Relaxed structures from a DFT study of a Si dangling bond (backed by two N and one O) near the interface of Si4O5N2 on Si(001)

They can include metastable forms and reference structures, such as a clean host or a free molecule. Learned potentials proposed many of the starting structures, and made any amorphous part.

A reaction's end (H6N22O54Si154), relaxed in r2SCAN:
236
Lattice="11.5491 0 0 0 11.5491 0 -0.5436 -0.5228 28.8671" pbc="T T T"
O 10.913 7.292 0.162
O 3.306 11.324 0.322
O 0.398 11.351 0.297
Si 10.303 11.418 0.497
Si 9.3 3.843 0.566
O 5.151 6.024 0.589
Si 4.574 7.535 0.65
Si 4.949 11.252 0.623
Si 2.197 3.558 0.652
Si 5.197 3.283 0.823
Si 9.469 7.448 1.002
Si 2.274 7.587 1.011
Si 1.848 11.351 1.118
Si 9.562 1.789 1.808
O 5.556 8.071 1.836
Si 5.473 5.235 2.034
Si 1.793 5.525 2.019
Si 9.553 9.58 1.958
Si 5.487 1.457 2.132
Si 1.839 1.827 2.23
Si 9.379 5.515 2.226
Si 5.536 9.663 2.284
Si 1.819 9.422 2.375
Si 7.585 1.72 3.261
Si 11.354 1.858 3.409
Si 7.391 5.604 3.415
Si 11.404 5.558 3.425
Si 7.618 9.652 3.387
Si 3.649 5.559 3.502
Si 11.339 9.455 3.51
Si 3.698 1.723 3.628
Si 3.689 9.565 3.736
Si 7.497 3.649 4.732
Si 7.498 7.609 4.702
Si 7.583 -0.067 4.816
Si 11.355 7.498 4.809
Si 11.363 11.447 4.78
Si 3.699 3.685 4.913
Si 11.379 3.702 4.857
Si 3.698 7.512 4.871
Si 3.642 11.447 5.049
Si 9.407 7.532 6.135
Si 9.478 -0.106 6.191
Si 1.746 3.682 6.234
Si 5.644 3.672 6.214
Si 9.415 3.7 6.161
Si 1.735 7.534 6.184
Si 5.64 7.556 6.182
Si 5.658 11.426 6.22
Si 1.667 -0.114 6.251
Si 9.419 5.629 7.539
Si 1.708 9.475 7.533
Si 9.444 9.478 7.508
Si 1.724 1.781 7.611
Si 5.626 1.767 7.592
Si 9.455 1.793 7.57
Si 1.745 5.628 7.576
Si 5.649 5.626 7.551
Si 5.617 9.481 7.55
Si 3.68 1.754 8.92
Si 7.537 1.76 8.943
Si 3.698 5.634 8.914
Si 7.533 5.631 8.948
Si 11.354 5.632 8.925
Si 3.649 9.497 8.869
Si 7.538 9.49 8.909
Si 11.357 9.486 8.903
Si 11.365 1.78 8.958
Si -0.174 -0.16 10.311
Si 3.66 -0.167 10.283
Si 7.525 -0.159 10.319
Si -0.174 3.697 10.294
Si 3.685 3.679 10.26
Si 7.522 3.683 10.276
Si -0.173 7.588 10.272
Si 3.661 7.597 10.253
Si 7.532 7.584 10.28
Si 9.437 3.646 11.618
Si 1.772 3.661 11.636
Si 5.598 3.687 11.63
Si 9.463 7.608 11.629
Si 5.583 7.662 11.609
Si 1.764 -0.169 11.687
Si 5.565 -0.158 11.662
Si 9.457 -0.153 11.683
Si 1.748 7.562 11.654
Si 9.481 5.616 12.843
Si 5.537 5.698 12.849
Si 5.563 1.76 13.018
Si 1.756 5.589 12.963
Si 1.747 1.758 13.06
Si 9.444 1.762 13.057
Si 1.804 9.464 13.08
Si 5.616 9.525 13.112
Si 9.449 9.496 13.076
Si 7.516 5.777 14.044
Si -0.213 5.44 14.25
Si 3.694 5.676 14.311
Si -0.183 1.71 14.442
Si 7.481 1.726 14.383
Si 3.674 1.814 14.439
Si -0.152 9.421 14.4
Si 3.713 9.461 14.529
Si 7.556 9.626 14.517
Si 7.328 3.861 15.288
Si -0.126 7.365 15.529
Si 7.529 7.551 15.593
Si 3.611 3.81 15.75
Si -0.184 -0.236 15.812
Si 3.736 -0.099 15.82
Si -0.264 3.615 15.838
Si 3.733 7.476 15.876
Si 7.621 -0.013 16.061
Si 9.067 3.859 16.751
Si 5.623 4.446 16.804
Si 9.486 7.085 16.778
Si 1.683 6.881 16.932
Si 1.747 0.174 17.03
H 1.729 1.673 17.044
Si 5.779 6.8 16.951
Si 1.702 4.374 17.069
Si 5.58 -0.042 17.317
N 9.286 5.429 17.414
Si 9.68 -0.041 17.48
O 8.303 2.76 17.783
O 1.366 7.846 18.233
O 5.361 10.109 18.215
N 5.651 1.343 18.437
O 6.041 3.954 18.351
N 9.772 7.633 18.418
O 10.242 1.117 18.535
O 6.28 6.973 18.51
O 9.471 10.233 18.466
Si 6.902 2.599 18.612
O 1.982 3.71 18.554
Si 9.699 6.005 18.95
Si 1.843 -0.056 19.366
Si 9.384 8.934 19.426
O 11.131 5.438 19.461
N 3.559 -0.106 19.622
O 3.412 8.664 19.566
Si 4.426 9.936 19.558
Si 1.803 8.372 19.692
Si 4.54 1.318 19.8
Si 7.133 7.058 19.889
Si 10.866 1.322 20.039
N 1.044 1.485 19.955
Si 1.922 3.037 20.033
N 7.796 8.661 20.017
O 7.405 2.317 20.116
N 8.482 5.919 20.125
N 1.182 9.989 20.059
N 3.484 2.523 20.576
O 1.353 7.099 20.682
O 7.557 -0.305 20.808
Si 0.442 5.698 20.82
O 10.367 9.025 20.769
O 5.409 9.701 20.819
O 10.601 -0.006 20.915
O 10.146 2.503 20.893
H 6.14 6.829 20.938
O 1.323 4.292 20.977
Si 7.014 9.741 21.073
Si 7.049 1.181 21.241
Si -0.106 10.193 21.186
N 5.368 1.156 21.353
Si 9.01 5.643 21.733
N 10.745 5.867 22.03
H 2.899 0.524 22.094
Si 3.879 1.613 22.081
O 8.62 4.154 22.228
Si 9.254 2.672 22.264
O 8.002 1.646 22.461
O 8.096 6.693 22.561
O 7.318 9.272 22.608
O 0.537 10.374 22.675
Si 7.229 7.817 23.322
O 5.64 7.43 23.369
O 10.183 2.451 23.559
O 3.947 2.051 23.651
H 1.24 4.715 23.742
Si 10.957 6.163 23.719
O 10.799 7.749 24.07
Si 1.009 10.894 24.165
H 7.072 4.383 24.336
N 0.86 5.464 24.308
O 3.226 8.096 24.336
O 2.518 -0.066 24.372
O 9.645 5.536 24.461
O 0.058 0.56 24.63
Si 4.706 7.517 24.688
Si 3.582 1.042 24.918
Si 10.489 1.675 24.94
N 7.835 7.751 24.924
N 0.877 9.488 25.128
N 7.107 4.955 25.168
Si 8.382 6.088 25.32
Si 10.904 8.759 25.342
O 4.917 0.275 25.421
O 4.598 6.032 25.374
O 9.789 9.921 25.427
Si 2.196 8.506 25.544
O 9.208 0.929 25.596
N 5.377 8.624 25.822
O 11.002 2.793 25.976
Si 1.348 5.552 25.963
Si 7.059 8.835 26.037
N 7.273 10.557 26.023
O 3.029 1.952 26.137
Si 5.731 5.148 26.166
O 1.809 7.08 26.214
Si 8.901 11.023 26.238
O 2.476 4.472 26.392
Si 5.933 -0.077 26.654
O 10.878 7.918 26.719
O 2.958 9.384 26.656
N 5.096 3.675 26.792
N 8.868 6.157 26.945
Si 3.402 3.29 27.013
N 0.005 5.26 27.008
Si 4.453 9.106 27.173
O 6.493 1.302 27.301
Si -0.394 3.62 27.348
O 6.291 6.038 27.416
Si 10.457 6.514 27.424
O 7.453 8.385 27.555
O 9.229 11.018 27.831
Si 6.08 2.757 27.925
Si 7.624 6.798 27.949
N 5.1 10.543 27.881
O 0.724 2.833 28.197
O 4.375 7.891 28.22
O 9.891 3.599 28.322
O 7.433 3.452 28.475
H 1.21 7.31 28.523
N 3.191 2.989 28.729

A reaction's end (H6N22O54Si154), relaxed in r2SCAN:
236
Lattice="11.5491 0 0 0 11.5491 0 -0.5436 -0.5228 28.8671" pbc="T T T"
O 10.929 7.295 0.175
O 0.404 11.348 0.3
O 3.313 11.324 0.321
Si 10.309 11.415 0.502
Si 2.213 3.55 0.645
Si 9.317 3.842 0.574
O 5.152 6.019 0.589
Si 4.577 7.531 0.65
Si 4.956 11.249 0.623
Si 5.218 3.276 0.829
Si 9.48 7.447 1.008
Si 2.277 7.587 1.011
Si 1.855 11.349 1.117
Si 9.566 1.786 1.811
O 5.552 8.065 1.843
Si 5.475 5.234 2.035
Si 1.797 5.521 2.011
Si 9.554 9.579 1.96
Si 5.492 1.45 2.138
Si 1.842 1.825 2.227
Si 9.381 5.515 2.231
Si 5.533 9.659 2.285
Si 1.82 9.42 2.375
Si 7.586 1.719 3.261
Si 11.356 1.858 3.407
Si 7.389 5.606 3.413
Si 11.408 5.557 3.422
Si 7.614 9.651 3.385
Si 3.647 5.557 3.5
Si 11.34 9.455 3.51
Si 3.697 1.723 3.627
Si 3.687 9.565 3.737
Si 7.488 3.65 4.728
Si 7.49 7.61 4.7
Si 7.575 -0.068 4.813
Si 11.351 7.498 4.807
Si 11.358 11.447 4.778
Si 3.691 3.685 4.911
Si 11.373 3.703 4.854
Si 3.69 7.511 4.869
Si 3.633 11.447 5.048
Si 9.398 7.532 6.128
Si 9.467 -0.108 6.183
Si 1.736 3.683 6.233
Si 5.635 3.673 6.21
Si 9.404 3.702 6.152
Si 1.727 7.535 6.183
Si 5.631 7.556 6.179
Si 5.649 11.427 6.216
Si 1.658 -0.112 6.251
Si 5.634 5.627 7.546
Si 9.403 5.63 7.53
Si 1.693 9.477 7.531
Si 5.603 9.483 7.546
Si 9.428 9.479 7.5
Si 1.706 1.783 7.611
Si 5.61 1.768 7.587
Si 9.434 1.793 7.554
Si 1.73 5.63 7.573
Si 3.664 1.757 8.916
Si 7.521 1.762 8.934
Si 11.335 1.782 8.944
Si 3.682 5.635 8.909
Si 7.519 5.633 8.942
Si 11.334 5.635 8.916
Si 3.633 9.501 8.865
Si 7.523 9.493 8.902
Si 11.336 9.489 8.894
Si 3.639 7.6 10.245
Si 3.639 -0.163 10.28
Si 7.505 -0.154 10.311
Si 11.341 -0.154 10.299
Si 3.663 3.681 10.255
Si 7.502 3.684 10.267
Si 11.338 3.697 10.278
Si 7.513 7.586 10.272
Si 11.348 7.592 10.261
Si 1.732 3.649 11.609
Si 5.58 3.69 11.621
Si 9.408 3.657 11.618
Si 1.719 7.564 11.637
Si 9.44 7.615 11.626
Si 5.562 7.666 11.599
Si 1.729 -0.159 11.665
Si 5.548 -0.15 11.656
Si 9.429 -0.148 11.682
Si 9.441 5.628 12.847
Si 5.514 5.701 12.836
Si 1.698 5.576 12.921
Si 1.714 1.759 13.05
Si 5.544 1.767 13.015
Si 1.758 9.478 13.049
Si 9.42 1.771 13.053
Si 5.596 9.53 13.1
Si 9.416 9.5 13.077
Si 7.479 5.805 14.059
Si -0.248 5.442 14.245
Si 3.631 5.642 14.242
Si -0.211 1.712 14.443
Si 7.461 1.745 14.384
Si 3.645 1.816 14.424
Si -0.182 9.426 14.395
Si 3.667 9.494 14.475
Si 7.525 9.631 14.528
Si 7.317 3.883 15.292
Si -0.186 7.37 15.524
Si 7.477 7.566 15.642
Si 3.583 3.811 15.73
Si 3.606 7.475 15.728
Si -0.207 -0.237 15.814
Si 3.715 -0.092 15.81
Si -0.29 3.619 15.836
Si 7.609 0.004 16.057
Si 9.05 3.879 16.766
Si 5.596 4.465 16.784
Si 5.588 6.838 16.814
Si 9.448 7.088 16.813
Si 1.63 6.881 16.912
Si 1.73 0.175 17.024
H 1.706 1.674 17.04
Si 1.682 4.372 17.061
Si 5.57 -0.008 17.301
Si 9.665 -0.049 17.494
N 9.277 5.435 17.453
O 8.286 2.769 17.781
O 1.396 7.856 18.221
O 5.367 10.15 18.203
O 6.032 3.996 18.335
N 5.635 1.378 18.421
N 9.815 7.641 18.426
O 10.237 1.115 18.537
O 1.987 3.714 18.544
O 5.775 7.217 18.451
O 9.45 10.228 18.48
Si 6.884 2.631 18.61
Si 9.737 6.02 18.982
H 4.976 7.142 18.992
Si 1.847 -0.049 19.361
Si 9.388 8.92 19.444
O -0.357 5.46 19.455
O 3.44 8.668 19.548
Si 4.443 9.961 19.549
N 3.561 -0.094 19.613
Si 1.822 8.382 19.684
Si 4.542 1.33 19.795
N 1.05 1.493 19.947
Si 10.872 1.322 20.036
Si 1.935 3.04 20.026
N 7.814 8.619 20.044
O 7.389 2.336 20.112
N 1.204 9.992 20.064
N 8.586 5.916 20.194
Si 7.102 6.989 20.305
N 3.493 2.53 20.572
O 1.401 7.108 20.68
O 7.565 -0.305 20.796
Si 0.491 5.705 20.822
O 10.393 9.02 20.776
O 5.419 9.727 20.811
O 10.62 -0.007 20.913
O 10.149 2.501 20.891
O 1.363 4.296 20.978
Si 7.027 9.734 21.065
Si 7.054 1.182 21.229
Si -0.088 10.193 21.193
N 5.373 1.155 21.343
Si 9.102 5.62 21.779
H 2.899 0.537 22.091
Si 3.89 1.616 22.077
N 10.825 5.854 22.062
Si 9.275 2.653 22.275
O 8.674 4.147 22.29
O 8.008 1.644 22.451
O 8.162 6.697 22.579
O 7.324 9.274 22.611
O 0.552 10.385 22.684
Si 7.25 7.814 23.321
O 5.668 7.412 23.383
O 3.972 2.049 23.649
O 10.217 2.398 23.552
Si 11.016 6.161 23.747
H 1.332 4.756 23.758
O 10.838 7.747 24.084
Si 1.036 10.892 24.177
H 7.102 4.39 24.334
N 0.91 5.465 24.344
O 3.249 8.08 24.348
O 2.547 -0.069 24.369
O 9.69 5.54 24.474
O 0.095 0.553 24.676
Si 4.731 7.502 24.697
Si 3.607 1.042 24.918
N 7.862 7.75 24.925
Si 10.513 1.663 24.954
N 0.907 9.485 25.137
N 7.141 4.952 25.174
Si 8.416 6.089 25.323
O 4.94 0.277 25.429
O 4.624 6.017 25.383
Si 10.934 8.759 25.355
O 9.814 9.917 25.438
O 9.227 0.922 25.605
Si 2.225 8.504 25.555
N 5.401 8.613 25.829
O 10.996 2.806 25.978
Si 1.386 5.558 25.997
Si 7.082 8.829 26.038
N 7.292 10.551 26.024
O 3.051 1.957 26.132
Si 5.762 5.138 26.171
O 1.844 7.087 26.249
Si 8.918 11.016 26.244
O 2.512 4.479 26.425
Si 5.955 -0.082 26.66
O 10.905 7.92 26.733
O 2.988 9.393 26.656
N 5.126 3.665 26.798
Si 3.432 3.283 27.022
N 0.031 5.262 27.026
N 8.894 6.157 26.951
Si 4.478 9.101 27.178
O 6.519 1.292 27.312
Si -0.376 3.622 27.354
O 6.316 6.029 27.424
Si 10.481 6.516 27.438
O 7.475 8.381 27.557
O 9.236 11.013 27.838
Si 6.106 2.748 27.932
N 5.122 10.538 27.888
Si 7.646 6.795 27.952
O 0.751 2.823 28.183
O 4.39 7.886 28.223
O 9.925 3.604 28.348
O 7.461 3.448 28.47
H 1.213 7.319 28.527
N 3.214 2.974 28.734

A reaction's end (H6N22O54Si154), relaxed in HSE06:
236
Lattice="11.5491 0 0 0 11.5491 0 -0.5436 -0.5228 28.8671" pbc="T T T"
O 10.916 7.281 0.158
O 3.301 11.318 0.341
O 0.392 11.352 0.324
Si 10.301 11.416 0.52
Si 9.301 3.83 0.57
O 5.151 6.03 0.612
Si 4.941 11.248 0.631
Si 2.197 3.564 0.663
Si 4.574 7.539 0.675
Si 5.181 3.29 0.829
Si 9.476 7.444 0.998
Si 2.275 7.583 1.039
Si 1.845 11.351 1.135
Si 9.567 1.787 1.828
O 5.554 8.075 1.859
Si 5.467 5.237 2.05
Si 1.8 5.522 2.043
Si 9.558 9.573 1.97
Si 5.481 1.46 2.135
Si 1.844 1.829 2.24
Si 9.383 5.512 2.225
Si 5.534 9.665 2.298
Si 1.817 9.422 2.393
Si 7.582 1.719 3.266
Si 11.359 1.859 3.421
Si 7.395 5.599 3.421
Si 11.403 5.556 3.435
Si 7.62 9.649 3.395
Si 3.651 5.561 3.521
Si 11.338 9.452 3.526
Si 3.701 1.723 3.639
Si 3.689 9.567 3.749
Si 7.498 3.645 4.739
Si 7.5 7.606 4.707
Si 7.585 -0.067 4.821
Si 11.356 7.494 4.819
Si 11.364 11.448 4.788
Si 3.703 3.684 4.924
Si 11.379 3.702 4.868
Si 3.7 7.514 4.883
Si 3.643 11.449 5.06
Si 9.407 7.53 6.14
Si 9.478 -0.106 6.195
Si 1.748 3.683 6.242
Si 5.648 3.671 6.221
Si 9.414 3.698 6.167
Si 1.736 7.533 6.192
Si 5.644 7.555 6.188
Si 5.661 11.425 6.224
Si 1.667 -0.114 6.258
Si 9.419 5.628 7.543
Si 1.709 9.475 7.537
Si 9.445 9.478 7.51
Si 1.724 1.781 7.616
Si 5.629 1.765 7.597
Si 9.456 1.792 7.574
Si 1.746 5.628 7.582
Si 5.651 5.626 7.555
Si 5.62 9.481 7.554
Si 3.681 1.753 8.921
Si 7.539 1.759 8.946
Si 3.7 5.634 8.916
Si 11.355 5.633 8.926
Si 3.65 9.497 8.87
Si 7.541 9.491 8.91
Si 11.358 9.487 8.904
Si 11.365 1.78 8.961
Si 7.535 5.631 8.951
Si -0.173 -0.16 10.312
Si 3.661 -0.168 10.283
Si 7.527 -0.159 10.321
Si -0.173 3.698 10.294
Si 3.687 3.678 10.258
Si 7.524 3.683 10.275
Si -0.172 7.589 10.271
Si 3.662 7.599 10.252
Si 7.534 7.585 10.28
Si 9.439 3.647 11.615
Si 1.774 3.662 11.632
Si 5.6 3.686 11.625
Si 9.465 7.611 11.627
Si 5.584 7.664 11.606
Si 1.765 -0.169 11.686
Si 5.567 -0.159 11.661
Si 9.459 -0.152 11.682
Si 1.749 7.564 11.651
Si 9.485 5.618 12.836
Si 5.539 5.697 12.838
Si 5.565 1.761 13.013
Si 1.759 5.591 12.957
Si 1.748 1.76 13.055
Si 9.446 1.765 13.052
Si 1.804 9.464 13.078
Si 5.617 9.525 13.109
Si 9.45 9.497 13.074
Si 7.516 5.779 14.029
Si -0.21 5.444 14.244
Si 3.699 5.675 14.3
Si -0.181 1.716 14.436
Si 7.483 1.727 14.376
Si 3.676 1.815 14.431
Si -0.151 9.424 14.397
Si 3.714 9.46 14.523
Si 7.557 9.628 14.513
Si 7.332 3.865 15.275
Si -0.122 7.366 15.526
Si 7.532 7.545 15.578
Si 3.614 3.812 15.737
Si -0.185 -0.228 15.803
Si 3.732 -0.097 15.81
Si -0.263 3.622 15.828
Si 3.742 7.469 15.863
Si 7.618 -0.009 16.053
Si 9.066 3.864 16.742
Si 5.626 4.448 16.786
Si 9.485 7.078 16.768
Si 5.788 6.798 16.942
Si 1.694 6.877 16.918
Si 1.746 0.192 17.016
H 1.729 1.692 17.009
Si 1.706 4.373 17.055
Si 5.572 -0.034 17.309
N 9.29 5.429 17.413
Si 9.68 -0.035 17.472
O 8.295 2.757 17.759
O 1.394 7.836 18.223
O 5.356 10.122 18.207
O 6.038 3.95 18.329
N 5.642 1.35 18.422
N 9.759 7.638 18.403
O 9.468 10.234 18.445
O 10.239 1.114 18.535
O 1.98 3.714 18.541
O 6.295 6.979 18.497
Si 6.898 2.598 18.593
Si 9.697 6.015 18.947
Si 1.845 -0.046 19.352
Si 9.385 8.942 19.412
O 11.127 5.458 19.463
N 3.558 -0.095 19.608
O 3.42 8.676 19.566
Si 4.427 9.95 19.551
Si 1.815 8.376 19.68
Si 4.536 1.328 19.787
N 1.045 1.493 19.941
Si 7.141 7.072 19.88
Si 10.87 1.319 20.035
Si 1.92 3.045 20.021
N 7.8 8.675 20.012
N 1.192 9.993 20.04
O 7.404 2.311 20.093
N 8.485 5.936 20.126
N 3.478 2.527 20.567
O 1.357 7.109 20.674
O 10.379 9.031 20.742
O 7.555 -0.3 20.825
Si 0.443 5.713 20.815
O 5.412 9.715 20.808
O 10.619 -0.01 20.906
O 10.149 2.486 20.904
H 6.141 6.846 20.927
O 1.322 4.304 20.961
Si 7.013 9.746 21.072
Si 7.044 1.191 21.228
Si -0.092 10.191 21.171
N 5.364 1.17 21.333
Si 9.015 5.655 21.731
N 10.75 5.886 22.029
H 2.903 0.519 22.081
Si 3.877 1.613 22.068
O 8.641 4.16 22.214
Si 9.252 2.672 22.265
O 7.983 1.669 22.45
O 8.088 6.692 22.56
O 7.306 9.263 22.602
O 0.55 10.362 22.661
Si 7.217 7.813 23.319
O 5.631 7.429 23.372
O 3.953 2.041 23.64
O 10.156 2.439 23.573
H 1.251 4.741 23.727
Si 10.953 6.17 23.72
O 10.793 7.75 24.084
Si 1.008 10.886 24.153
H 7.075 4.378 24.345
N 0.848 5.462 24.309
O 3.228 8.083 24.346
O 2.508 -0.055 24.363
O 9.636 5.544 24.45
O 0.042 0.541 24.609
Si 4.708 7.51 24.698
Si 3.584 1.042 24.91
Si 10.484 1.658 24.945
N 7.82 7.751 24.922
N 0.882 9.483 25.122
N 7.111 4.954 25.173
Si 8.379 6.094 25.314
O 4.907 0.262 25.422
O 4.61 6.028 25.381
Si 10.909 8.755 25.356
Si 2.194 8.493 25.547
O 9.786 9.905 25.466
O 9.214 0.912 25.616
N 5.372 8.619 25.834
O 11.014 2.764 25.985
Si 1.341 5.542 25.961
Si 7.052 8.833 26.042
N 7.268 10.554 26.04
O 3.044 1.959 26.128
Si 5.74 5.146 26.174
O 1.805 7.068 26.214
Si 8.898 11.013 26.265
O 2.472 4.466 26.387
Si 5.919 -0.084 26.659
O 10.9 7.908 26.727
O 2.952 9.363 26.664
N 5.098 3.679 26.803
N 8.874 6.167 26.936
Si 3.404 3.293 27.012
N -0.003 5.245 27.003
Si 4.447 9.097 27.186
O 6.463 1.297 27.307
Si -0.402 3.607 27.349
O 6.304 6.029 27.425
Si 10.462 6.507 27.423
O 7.451 8.38 27.554
Si 6.067 2.75 27.937
Si 7.634 6.798 27.944
N 5.088 10.537 27.888
O 9.219 11.014 27.858
O 0.707 2.842 28.226
O 4.371 7.897 28.246
O 9.869 3.582 28.303
O 7.42 3.422 28.506
H 1.216 7.287 28.547
N 3.183 2.996 28.727

A reaction's end (H6N22O54Si154), relaxed in HSE06:
236
Lattice="11.5491 0 0 0 11.5491 0 -0.5436 -0.5228 28.8671" pbc="T T T"
O 10.93 7.282 0.172
O 0.398 11.349 0.327
O 3.308 11.318 0.339
Si 10.307 11.412 0.526
Si 9.319 3.829 0.578
O 5.154 6.025 0.611
Si 4.948 11.245 0.631
Si 2.215 3.555 0.657
Si 4.578 7.534 0.675
Si 5.204 3.283 0.835
Si 9.486 7.442 1.004
Si 2.279 7.581 1.038
Si 1.852 11.348 1.134
Si 9.571 1.784 1.83
O 5.55 8.068 1.866
Si 5.471 5.235 2.05
Si 1.803 5.517 2.035
Si 9.559 9.571 1.972
Si 5.486 1.453 2.14
Si 1.847 1.827 2.238
Si 9.385 5.51 2.231
Si 5.532 9.661 2.299
Si 1.82 9.42 2.391
Si 7.584 1.717 3.266
Si 11.362 1.858 3.419
Si 7.394 5.601 3.42
Si 11.408 5.554 3.432
Si 7.617 9.648 3.392
Si 3.65 5.559 3.518
Si 11.34 9.452 3.524
Si 3.701 1.723 3.638
Si 3.687 9.567 3.75
Si 7.49 3.646 4.734
Si 7.493 7.608 4.704
Si 7.577 -0.069 4.817
Si 11.352 7.494 4.816
Si 11.36 11.447 4.785
Si 3.695 3.684 4.922
Si 11.375 3.702 4.864
Si 3.692 7.513 4.88
Si 3.635 11.449 5.059
Si 9.399 7.531 6.133
Si 9.469 -0.108 6.186
Si 1.739 3.683 6.24
Si 5.639 3.672 6.218
Si 9.405 3.7 6.158
Si 1.728 7.534 6.19
Si 5.635 7.555 6.185
Si 5.653 11.426 6.221
Si 1.658 -0.112 6.257
Si 9.404 5.629 7.534
Si 1.695 9.477 7.534
Si 5.606 9.483 7.549
Si 9.43 9.479 7.501
Si 1.708 1.783 7.615
Si 5.614 1.766 7.591
Si 9.436 1.792 7.557
Si 1.732 5.629 7.578
Si 5.637 5.627 7.551
Si 3.666 1.755 8.916
Si 7.524 1.761 8.936
Si 11.336 1.782 8.945
Si 3.685 5.635 8.912
Si 7.521 5.633 8.945
Si 11.335 5.635 8.917
Si 3.635 9.501 8.866
Si 7.526 9.493 8.904
Si 11.338 9.49 8.894
Si 3.641 7.601 10.244
Si 3.642 -0.163 10.28
Si 7.508 -0.155 10.312
Si 11.343 -0.155 10.297
Si 3.666 3.68 10.254
Si 7.505 3.683 10.265
Si 11.339 3.696 10.276
Si 7.515 7.587 10.273
Si 11.349 7.593 10.258
Si 1.733 3.648 11.604
Si 5.583 3.687 11.616
Si 9.411 3.657 11.615
Si 1.72 7.566 11.633
Si 9.442 7.618 11.623
Si 5.564 7.668 11.595
Si 1.729 -0.158 11.663
Si 5.551 -0.151 11.654
Si 9.432 -0.148 11.681
Si 9.445 5.63 12.84
Si 5.516 5.699 12.825
Si 1.698 5.576 12.912
Si 1.715 1.76 13.044
Si 5.548 1.767 13.011
Si 9.423 1.772 13.049
Si 1.756 9.479 13.046
Si 5.599 9.53 13.097
Si 9.417 9.501 13.076
Si 7.48 5.805 14.044
Si -0.245 5.446 14.239
Si 3.633 5.638 14.226
Si -0.209 1.717 14.438
Si 7.465 1.744 14.378
Si 3.647 1.815 14.415
Si -0.182 9.428 14.393
Si 3.667 9.493 14.466
Si 7.526 9.632 14.525
Si 7.322 3.885 15.278
Si -0.188 7.37 15.522
Si 7.476 7.559 15.625
Si 3.584 3.812 15.715
Si 3.607 7.467 15.706
Si -0.207 -0.23 15.807
Si 3.713 -0.092 15.799
Si -0.29 3.626 15.826
Si 7.608 0.007 16.052
Si 9.049 3.884 16.76
Si 5.596 4.464 16.762
Si 5.586 6.833 16.797
Si 9.442 7.081 16.804
Si 1.637 6.876 16.896
Si 1.731 0.193 17.01
H 1.709 1.693 17.002
Si 1.685 4.372 17.045
Si 5.564 -0.001 17.296
Si 9.664 -0.046 17.488
N 9.278 5.435 17.454
O 8.277 2.767 17.76
O 1.429 7.845 18.211
O 5.363 10.163 18.199
O 6.027 3.992 18.311
N 5.626 1.385 18.409
O 5.77 7.216 18.422
N 9.8 7.646 18.412
O 10.232 1.11 18.539
O 1.983 3.718 18.53
O 9.446 10.229 18.464
Si 6.878 2.632 18.592
Si 9.733 6.031 18.98
H 4.969 7.194 18.959
Si 1.849 -0.039 19.346
Si 9.39 8.927 19.433
O -0.363 5.481 19.457
O 3.453 8.677 19.549
Si 4.445 9.976 19.545
N 3.56 -0.083 19.602
Si 1.837 8.384 19.671
Si 4.538 1.341 19.783
N 1.05 1.499 19.931
Si 10.875 1.317 20.034
Si 1.931 3.049 20.012
N 1.216 9.995 20.043
O 7.385 2.334 20.091
N 7.824 8.634 20.052
N 8.591 5.935 20.2
Si 7.115 7.008 20.321
N 3.486 2.534 20.562
O 1.408 7.117 20.67
O 7.564 -0.294 20.816
Si 0.494 5.72 20.816
O 10.411 9.024 20.751
O 5.424 9.743 20.802
O 10.642 -0.014 20.907
O 10.151 2.481 20.903
O 1.361 4.308 20.96
Si 7.028 9.745 21.07
Si 7.047 1.196 21.219
Si -0.069 10.187 21.177
N 5.367 1.17 21.326
Si 9.11 5.633 21.781
H 2.898 0.537 22.08
Si 3.885 1.619 22.065
N 10.832 5.875 22.062
Si 9.273 2.654 22.278
O 8.697 4.155 22.28
O 7.987 1.671 22.442
O 8.15 6.701 22.572
O 7.309 9.272 22.613
O 0.571 10.368 22.67
Si 7.237 7.813 23.32
O 5.658 7.412 23.387
O 3.975 2.04 23.639
O 10.19 2.388 23.569
H 1.341 4.781 23.746
Si 11.013 6.169 23.75
O 10.834 7.749 24.101
Si 1.037 10.883 24.164
H 7.106 4.382 24.346
N 0.898 5.461 24.346
O 2.538 -0.059 24.362
O 3.25 8.068 24.358
O 9.679 5.55 24.459
O 0.078 0.532 24.65
Si 4.732 7.497 24.707
Si 3.608 1.042 24.911
N 7.848 7.75 24.923
Si 10.509 1.644 24.96
N 0.911 9.48 25.133
N 7.144 4.952 25.178
Si 8.412 6.096 25.317
O 4.931 0.265 25.429
O 4.635 6.014 25.391
Si 10.939 8.756 25.371
O 9.811 9.901 25.477
O 9.234 0.904 25.628
Si 2.223 8.491 25.561
N 5.394 8.609 25.841
O 11.013 2.775 25.987
Si 1.379 5.547 25.997
Si 7.074 8.826 26.043
N 7.286 10.548 26.041
O 3.066 1.962 26.125
Si 5.77 5.137 26.18
O 1.84 7.074 26.249
Si 8.915 11.005 26.272
O 2.507 4.472 26.42
Si 5.941 -0.089 26.665
O 10.926 7.91 26.743
O 2.982 9.372 26.667
N 5.128 3.669 26.808
N 8.9 6.167 26.941
Si 3.433 3.285 27.021
N 0.024 5.247 27.021
Si 4.472 9.093 27.191
O 6.49 1.288 27.317
Si -0.382 3.607 27.355
O 6.328 6.02 27.433
Si 10.486 6.509 27.437
O 7.473 8.375 27.557
Si 6.094 2.743 27.943
Si 7.656 6.794 27.947
N 5.109 10.533 27.895
O 9.226 11.007 27.866
O 0.735 2.83 28.212
O 4.388 7.892 28.25
O 9.904 3.585 28.329
O 7.449 3.419 28.498
H 1.22 7.295 28.548
N 3.207 2.981 28.733
